Relaxed structures from a DFT study of one Sb atom on free-standing monolayer 1T-HfSe2 with two Se vacancies, one in each face and as close as they can be

They can include metastable forms and reference structures, such as a clean host or a free molecule. Learned potentials proposed many of the starting structures, and made any amorphous part.

A slab (Hf16SbSe30, net moment 1 μB), relaxed in r2SCAN+rVV10:
47
Lattice="15.019 0 0 -7.5095 13.0068 0 0 0 17" pbc="T T F"
Se 8.435 2.675 6.736
Se -0.95 5.918 6.71
Se 2.782 5.921 6.684
Se 10.288 5.942 6.663
Se 6.532 5.971 6.736
Se -2.862 9.229 6.71
Se 0.924 9.207 6.694
Se -0.993 12.46 6.684
Se 4.605 2.661 6.796
Se 4.666 9.299 6.815
Se 2.875 12.402 6.815
Se 0.825 2.618 6.927
Se 12.29 2.615 6.864
Se 8.408 9.34 6.864
Se -4.832 12.416 6.927
Hf 12.136 4.902 8.245
Hf 2.769 8.041 8.243
Hf -0.973 8.112 8.186
Hf 10.311 8.063 8.245
Hf 0.836 11.388 8.243
Hf 6.499 1.629 8.302
Hf 10.284 1.616 8.318
Hf 4.658 4.817 8.301
Hf 0.953 4.907 8.309
Hf 8.404 4.855 8.269
Hf 6.539 8.102 8.318
Hf -2.786 11.383 8.309
Hf 2.7 1.561 8.505
Hf 4.382 11.204 8.611
Hf -0.955 1.924 8.734
Hf -6.323 11.221 8.734
Se 8.413 0.513 9.837
Se 10.29 3.799 9.836
Se -2.831 7.04 9.804
Se 4.648 7.033 9.837
Se 8.433 7.015 9.836
Se 0.891 7.069 9.826
Se -0.945 10.248 9.826
Se 4.743 0.503 9.907
Se 12.172 0.475 9.865
Se 6.552 3.785 9.861
Se 2.805 3.86 9.907
Se 6.495 10.307 9.865
Se 2.603 10.176 10
Se -0.989 4.042 10.054
Se -4.506 10.133 10.054
Sb 0.856 0.497 10.337
